Relaxed structures from a DFT study of a free-standing (11-20) film of 10 cation layers cut from wurtzite (P63mc) GaN; with 4 H2O taken up on each face per 29 Å² cell

They can include metastable forms, forms that only their symmetry keeps from distorting, and reference structures, such as a clean host or a free molecule. Many lattices were held, and may come from another functional. Learned potentials proposed many of the starting structures, and made any amorphous part.

A film (20 Ga, 16 H, 20 N and 8 O atoms), relaxed in r2SCAN+rVV10:
64
Lattice="5.1883 0 0 0 5.516 0 0 0 38" pbc="T T F"
H 4.456 3.09 6.981
N 4.57 3.086 7.99
H 4.587 4.06 8.278
H 3.716 2.672 8.374
H 0.949 2.354 8.564
O 1.805 2.092 8.993
H 1.924 4.073 9.564
H 3.289 4.949 9.893
N 2.356 4.71 10.243
Ga 1.441 0.938 10.338
O 4.885 0.43 10.493
H 4.868 5.074 10.947
Ga 2.706 3.636 11.837
O 2.101 1.84 11.893
O 4.536 3.653 11.984
H 4.826 1.345 12.65
Ga 2.606 0.877 13.435
Ga 0.026 4.535 13.432
N 1.966 4.565 13.393
N 4.545 0.859 13.511
Ga 0.022 1.843 15.039
N 1.971 1.826 15.006
Ga 2.614 3.666 15.01
N 4.565 3.669 15.049
Ga 2.614 0.914 16.609
N 4.567 0.916 16.624
Ga 0.019 4.595 16.624
N 1.973 4.591 16.601
Ga 0.018 1.839 18.211
N 1.972 1.838 18.197
Ga 2.614 3.676 18.198
N 4.567 3.677 18.217
Ga 2.611 0.92 19.79
N 4.566 0.922 19.805
Ga 0.019 4.6 19.804
N 1.972 4.598 19.785
Ga 0.018 1.846 21.392
N 1.972 1.843 21.378
Ga 2.611 3.68 21.377
N 4.566 3.685 21.4
Ga 2.614 0.917 22.963
N 4.563 0.933 22.995
Ga 0.018 4.61 22.992
N 1.969 4.607 22.953
N 1.949 1.901 24.491
Ga 0.009 1.883 24.567
Ga 2.618 3.741 24.569
N 4.558 3.711 24.609
H 2.23 1.415 25.351
O 1.941 4.623 26.018
O 4.694 0.921 26.109
Ga 0.111 4.641 26.164
H 2.275 3.202 27.055
O 2.293 2.331 27.511
Ga 4.037 1.823 27.665
N 4.951 3.567 27.759
H 0.696 3.329 28.108
H 4.52 4.204 28.438
O 4.403 0.67 29.009
H 3.548 0.406 29.439
H 1.128 0.087 29.627
H 1.999 4.214 29.718
N 1.981 5.187 30.011
H 1.868 5.179 31.019

A film (20 Ga, 16 H, 20 N and 8 O atoms), relaxed in r2SCAN+rVV10:
64
Lattice="5.1883 0 0 0 5.516 0 0 0 38.3" pbc="T T F"
H 1.726 3.841 7.018
N 1.876 3.886 8.019
H 1.965 4.869 8.257
H 1.005 3.586 8.464
H 3.51 3.419 8.801
O 4.322 3.386 9.364
H 4.465 1.465 9.939
H 0.678 0.629 10.199
N 4.937 0.818 10.584
Ga 4.04 4.577 10.71
O 2.295 5.076 10.876
H 2.267 0.444 11.304
Ga 0.113 1.867 12.194
O 4.704 3.667 12.247
O 1.94 1.858 12.343
H 2.225 4.166 13.002
N 4.556 0.94 13.748
Ga 2.616 0.97 13.787
Ga 0.009 4.628 13.793
N 1.947 4.648 13.867
Ga 0.015 1.84 15.367
N 1.965 1.838 15.403
Ga 2.61 3.663 15.392
N 4.56 3.679 15.363
Ga 2.605 0.911 16.978
N 4.56 0.916 16.96
Ga 0.013 4.593 16.967
N 1.966 4.591 16.975
Ga 0.011 1.832 18.558
N 1.965 1.832 18.566
Ga 2.604 3.669 18.561
N 4.559 3.671 18.558
N 1.965 4.589 20.148
Ga 2.604 0.91 20.152
N 4.559 0.912 20.152
Ga 0.012 4.589 20.153
Ga 0.014 1.831 21.744
N 1.967 1.83 21.739
Ga 2.606 3.667 21.736
N 4.561 3.671 21.75
Ga 2.611 0.9 23.321
N 4.56 0.915 23.346
Ga 0.016 4.592 23.345
N 1.966 4.59 23.313
N 1.947 1.88 24.85
Ga 0.007 1.861 24.919
Ga 2.617 3.721 24.927
N 4.557 3.689 24.96
H 2.228 1.394 25.71
O 1.941 4.594 26.381
O 4.689 0.893 26.456
Ga 0.11 4.614 26.518
H 2.274 3.166 27.411
O 2.292 2.3 27.876
Ga 4.037 1.788 28.019
N 4.947 3.532 28.107
H 0.692 3.289 28.454
H 4.522 4.166 28.792
O 4.43 0.639 29.358
H 3.581 0.342 29.779
H 2.067 4.108 29.894
H 1.184 5.494 29.928
N 2.032 5.047 30.283
H 1.902 4.937 31.282

A film (20 Ga, 16 H, 20 N and 8 O atoms), relaxed in r2SCAN+rVV10:
64
Lattice="5.1883 0 0 0 5.516 0 0 0 38" pbc="T T F"
H 1.848 2.331 6.976
N 1.972 2.394 7.981
H 2.002 1.437 8.324
H 1.119 2.823 8.351
H 3.532 3.163 8.519
O 4.387 3.438 8.944
H 4.497 1.455 9.514
H 0.67 0.577 9.84
N 4.928 0.819 10.193
Ga 4.015 4.59 10.287
O 2.27 5.098 10.436
H 2.252 0.453 10.894
Ga 0.099 1.897 11.783
O 4.679 3.692 11.843
O 1.929 1.878 11.923
H 2.221 4.192 12.592
N 4.55 0.97 13.341
Ga 2.61 1.002 13.375
Ga 0.002 4.658 13.381
N 1.941 4.678 13.453
Ga 0.013 1.872 14.956
N 1.963 1.871 14.99
Ga 2.609 3.696 14.981
N 4.557 3.711 14.954
Ga 2.606 0.946 16.565
N 4.561 0.949 16.551
Ga 0.014 4.626 16.556
N 1.966 4.626 16.563
Ga 0.014 1.865 18.147
Ga 2.606 3.705 18.15
N 4.561 3.705 18.148
N 1.966 1.867 18.154
Ga 2.606 0.946 19.74
N 4.561 0.946 19.742
Ga 0.014 4.623 19.742
N 1.967 4.625 19.737
Ga 0.014 1.867 21.333
N 1.967 1.867 21.328
Ga 2.607 3.703 21.326
N 4.562 3.707 21.339
Ga 2.61 0.936 22.91
N 4.559 0.953 22.935
Ga 0.014 4.63 22.934
N 1.964 4.627 22.903
N 1.944 1.917 24.437
Ga 0.006 1.901 24.506
Ga 2.611 3.757 24.518
N 4.552 3.728 24.551
H 2.221 1.439 25.304
O 4.686 0.937 26.045
O 1.93 4.621 25.975
Ga 0.102 4.658 26.105
H 2.228 3.174 27.006
O 2.273 2.293 27.436
Ga 4.031 1.845 27.598
N 4.9 3.614 27.713
H 0.63 3.449 28.132
H 4.386 4.242 28.343
O 4.242 0.681 28.965
H 5.165 0.543 29.295
H 2.44 0.285 29.679
N 1.545 5.509 30.082
H 1.6 4.501 30.191
H 1.52 0.37 31.024
